Relaxed surfaces of Ac2TeSiO4 (Pbcm)

Miller indices refer to the conventional cell with roughly a = 6.6 Å, b = 7.6 Å, c = 11.7 Å. A slab's termination, or an adsorbate's site, needn't be the most stable one. Unless it was free, the lattice is the bulk crystal's, which may come from another functional.

A (010) slab (16 Ac, 32 O, 8 Si and 8 Te atoms), relaxed in r2SCAN+rVV10:
64
Lattice="6.6055 0 0 0 11.6032 0 0 0 31.767" pbc="T T F"
Te 4.416 2.901 7.976
Ac 1.085 2.901 8.772
O 1.839 0.512 9.133
O 1.839 5.289 9.133
O 6.336 6.919 10.071
O 6.336 10.486 10.071
Si 0.812 0.08 10.319
Ac 4.122 0.177 10.266
Ac 4.122 5.624 10.266
Si 0.812 5.721 10.319
O 6.46 1.404 10.544
O 6.46 4.398 10.544
O 1.784 6.222 11.539
O 1.784 11.183 11.539
Ac 0.518 8.702 11.646
Te 2.687 2.901 11.816
Te 3.849 8.702 12.255
Ac 5.935 2.901 12.502
O 4.859 0.421 12.755
O 4.859 5.38 12.755
O 0.2 7.133 13.757
O 0.2 10.272 13.757
Si 5.829 5.825 13.989
Ac 2.532 5.88 13.991
Ac 2.532 11.525 13.991
Si 5.829 11.579 13.989
O 0.266 1.231 14.226
O 0.266 4.57 14.226
O 4.846 6.253 15.22
O 4.846 11.152 15.22
Te 4.009 2.901 15.537
Ac 5.851 8.702 15.536
Ac 0.754 2.901 16.231
Te 2.596 8.702 16.23
O 1.76 0.451 16.547
O 1.76 5.35 16.547
O 6.34 7.033 17.541
O 6.34 10.372 17.541
Si 0.776 0.024 17.778
Ac 4.073 0.078 17.776
Ac 4.073 5.723 17.776
Si 0.776 5.778 17.778
O 6.406 1.331 18.01
O 6.406 4.47 18.01
O 1.747 6.223 19.012
O 1.747 11.182 19.012
Ac 0.67 8.702 19.265
Te 2.756 2.901 19.512
Te 3.918 8.702 19.951
Ac 6.087 2.901 20.121
O 4.821 0.42 20.228
O 4.821 5.382 20.228
O 0.145 7.205 21.223
O 0.145 10.199 21.223
Si 5.793 5.882 21.448
Si 5.793 11.523 21.448
Ac 2.483 5.979 21.501
Ac 2.483 11.426 21.501
O 0.269 1.117 21.696
O 0.269 4.685 21.696
O 4.767 6.314 22.634
O 4.767 11.091 22.634
Ac 5.521 8.702 22.994
Te 2.19 8.702 23.791

A (100) slab (16 Ac, 32 O, 8 Si and 8 Te atoms), relaxed in r2SCAN+rVV10:
64
Lattice="7.5457 0 0 0 11.6032 0 0 0 30.353" pbc="T T F"
Te 3.037 2.901 8.885
Te 0.736 8.702 8.885
Ac 1.886 0 9.542
Ac 1.886 5.802 9.542
O 6.967 0.532 10.105
O 6.967 5.27 10.105
O 4.352 6.334 10.105
O 4.352 11.071 10.105
Si 5.659 0 10.921
Si 5.659 5.802 10.921
Ac 7.226 2.901 11.145
Ac 4.092 8.702 11.145
O 1.649 1.258 11.739
O 1.649 4.543 11.739
O 2.124 7.06 11.739
O 2.124 10.345 11.739
O 5.357 1.282 11.963
O 5.357 4.519 11.963
O 5.962 7.084 11.963
O 5.962 10.321 11.963
Ac 3.42 2.901 12.556
Ac 0.353 8.702 12.556
Si 1.886 0 12.771
Si 1.886 5.802 12.771
O 3.13 0.446 13.717
O 3.13 5.356 13.717
O 0.643 6.247 13.717
O 0.643 11.158 13.717
Ac 5.659 0 14.32
Ac 5.659 5.802 14.32
Te 0.334 2.901 14.468
Te 3.439 8.702 14.468
Te 4.106 2.901 15.885
Te 7.212 8.702 15.885
Ac 1.886 0 16.033
Ac 1.886 5.802 16.033
O 6.903 0.446 16.636
O 6.903 5.356 16.636
O 4.415 6.247 16.636
O 4.415 11.158 16.636
Si 5.659 0 17.582
Si 5.659 5.802 17.582
Ac 7.192 2.901 17.797
Ac 4.126 8.702 17.797
O 1.584 1.282 18.39
O 1.584 4.519 18.39
O 2.189 7.084 18.39
O 2.189 10.321 18.39
O 5.422 1.258 18.614
O 5.422 4.543 18.614
O 5.897 7.06 18.614
O 5.897 10.345 18.614
Ac 3.453 2.901 19.208
Ac 0.319 8.702 19.208
Si 1.886 0 19.432
Si 1.886 5.802 19.432
O 3.194 0.532 20.248
O 3.194 5.27 20.248
O 0.579 6.334 20.248
O 0.579 11.071 20.248
Ac 5.659 0 20.811
Ac 5.659 5.802 20.811
Te 6.81 2.901 21.468
Te 4.509 8.702 21.468

A (011) slab (16 Ac, 32 O, 8 Si and 8 Te atoms), relaxed in r2SCAN+rVV10:
64
Lattice="6.6055 0 0 0 13.8409 0 0 0 27.828" pbc="T T F"
O 1.894 4.827 8.051
O 0.608 12.83 8.406
O 5.105 10.964 8.467
O 6.169 6.201 8.721
Te 2.615 8.409 8.682
Ac 6.419 1.262 8.979
Te 3.137 1.68 9.13
Si 0.729 5.123 9.099
Ac 3.922 5.09 9.284
Ac 2.847 11.823 9.254
Si 6.142 11.923 9.253
Ac 5.903 8.63 9.386
O 6.44 3.76 9.563
O 0.502 10.915 10.127
O 5.213 13.02 10.054
O 1.584 5.465 10.513
O 4.795 6.893 11.109
O 6.517 1.269 11.417
O 1.852 13.125 11.517
O 0.22 8.37 11.792
Ac 0.678 3.641 12.039
Te 4.05 10.447 12.044
Si 0.874 0.288 12.35
Ac 4.144 0.308 12.298
Ac 2.504 7.234 12.292
Si 5.798 7.214 12.357
Te 3.947 3.933 12.637
Ac 0.781 10.83 12.604
O 0.203 6.023 12.894
O 1.813 1.337 13.164
O 6.423 13.195 13.194
O 4.842 7.543 13.64
O 1.763 8.912 14.188
O 0.182 3.26 14.634
O 4.793 1.277 14.664
O 6.402 10.432 14.934
Ac 5.824 5.624 15.224
Te 2.658 12.521 15.191
Ac 2.462 2.306 15.53
Si 5.731 2.326 15.478
Si 0.807 9.241 15.471
Ac 4.101 9.221 15.536
Te 2.556 6.008 15.784
Ac 5.927 12.814 15.789
O 6.385 8.084 16.036
O 4.754 3.33 16.311
O 0.089 1.345 16.411
O 1.81 9.562 16.719
O 5.021 10.99 17.315
O 6.103 5.54 17.701
O 1.392 3.435 17.774
O 0.165 12.695 18.265
Ac 0.703 7.825 18.442
Ac 2.683 11.365 18.544
Si 0.464 4.532 18.575
Ac 3.758 4.632 18.574
Te 3.468 0.934 18.698
Si 5.876 11.331 18.729
Ac 0.187 1.352 18.849
Te 3.99 8.046 19.146
O 0.437 10.253 19.107
O 5.997 3.625 19.422
O 1.501 5.491 19.361
O 4.711 11.628 19.777

A (001) slab (8 Ac, 16 O, 4 Si and 4 Te atoms), relaxed in r2SCAN+rVV10:
32
Lattice="6.6055 0 0 0 7.5457 0 0 0 27.4032" pbc="T T F"
Te 3.672 7.479 7.725
Ac 0.39 0.112 8.204
O 6.379 1.997 9.506
O 0.288 5.756 9.552
O 1.693 0.599 10.417
O 4.715 4.381 10.483
Ac 4.124 1.935 10.694
Si 0.8 1.923 10.781
Si 5.821 5.533 10.768
Ac 2.562 5.722 10.903
O 1.837 3.157 11.003
O 4.957 6.895 11.133
O 6.394 1.801 12.085
O 0.209 5.348 12.098
Te 2.687 0.509 13.609
Ac 5.905 7.22 13.613
Ac 0.701 3.447 13.79
Te 3.919 4.282 13.795
O 6.396 1.575 15.305
O 0.212 5.573 15.318
O 1.649 3.122 16.271
O 4.768 6.93 16.4
Ac 4.044 1.949 16.5
Si 0.784 1.76 16.636
Si 5.806 5.696 16.622
Ac 2.481 5.708 16.709
O 1.891 0.608 16.92
O 4.912 4.372 16.987
O 6.317 1.983 17.851
O 0.226 5.77 17.897
Ac 6.216 3.885 19.2
Te 2.934 3.706 19.678

A (010) slab (24 Ac, 48 O, 12 Si and 12 Te atoms), relaxed in r2SCAN+rVV10 with the first 40 atoms held:
96
Lattice="6.6055 0 0 0 11.6032 0 0 0 39.3127" pbc="T T F"
O 4.878 6.214 15.244
O 4.878 11.191 15.244
Te 3.974 2.901 15.446
Ac 5.881 8.702 15.552
Ac 0.724 2.901 16.215
Te 2.632 8.702 16.321
O 1.727 0.412 16.523
O 1.727 5.39 16.523
O 6.339 7.086 17.577
O 6.339 10.318 17.577
Si 0.753 0 17.77
Ac 4.046 0 17.77
Si 0.753 5.802 17.77
Ac 4.046 5.802 17.77
O 6.339 1.285 17.962
O 6.339 4.517 17.962
O 1.727 6.214 19.017
O 1.727 11.191 19.017
Te 2.632 2.901 19.219
Ac 0.724 8.702 19.325
Ac 5.881 2.901 19.988
Te 3.974 8.702 20.094
O 4.878 0.412 20.296
O 4.878 5.39 20.296
O 0.266 7.086 21.35
O 0.266 10.318 21.35
Ac 2.56 0 21.543
Si 5.853 0 21.543
Ac 2.56 5.802 21.543
Si 5.853 5.802 21.543
O 0.266 1.285 21.735
O 0.266 4.517 21.735
O 4.878 6.214 22.789
O 4.878 11.191 22.789
Te 3.974 2.901 22.991
Ac 5.881 8.702 23.098
Ac 0.724 2.901 23.76
Te 2.632 8.702 23.867
O 1.727 0.412 24.069
O 1.727 5.39 24.069
Te 4.422 2.901 7.969
Ac 1.097 2.901 8.766
O 1.848 0.502 9.128
O 1.848 5.3 9.128
O 6.342 6.927 10.069
O 6.342 10.478 10.069
Si 0.819 0.073 10.312
Ac 4.13 0.174 10.262
Ac 4.13 5.628 10.262
Si 0.819 5.729 10.312
O 6.467 1.397 10.532
O 6.467 4.404 10.532
O 1.785 6.225 11.538
O 1.785 11.18 11.538
Ac 0.524 8.702 11.659
Te 2.695 2.901 11.783
Te 3.855 8.702 12.308
Ac 5.943 2.901 12.485
O 4.877 0.408 12.75
O 4.877 5.394 12.75
O 0.219 7.129 13.775
O 0.219 10.276 13.775
Si 5.847 5.818 13.992
Ac 2.546 5.855 13.984
Ac 2.546 11.549 13.984
Si 5.847 11.587 13.992
O 0.285 1.244 14.201
O 0.285 4.558 14.201
O 6.321 7.045 25.111
O 6.321 10.359 25.111
Si 0.758 0.016 25.321
Ac 4.059 0.054 25.329
Ac 4.059 5.748 25.329
Si 0.758 5.786 25.321
O 6.387 1.327 25.538
O 6.387 4.474 25.538
O 1.728 6.209 26.563
O 1.728 11.195 26.563
Ac 0.663 8.702 26.828
Te 2.75 2.901 27.005
Te 3.91 8.702 27.53
Ac 6.082 2.901 27.653
O 4.82 0.423 27.774
O 4.82 5.378 27.774
O 0.138 7.199 28.781
O 0.138 10.206 28.781
Si 5.787 5.874 29.001
Si 5.787 11.531 29.001
Ac 2.475 5.976 29.051
Ac 2.475 11.429 29.051
O 0.263 1.125 29.243
O 0.263 4.676 29.243
O 4.757 6.303 30.185
O 4.757 11.101 30.185
Ac 5.509 8.702 30.547
Te 2.183 8.702 31.344
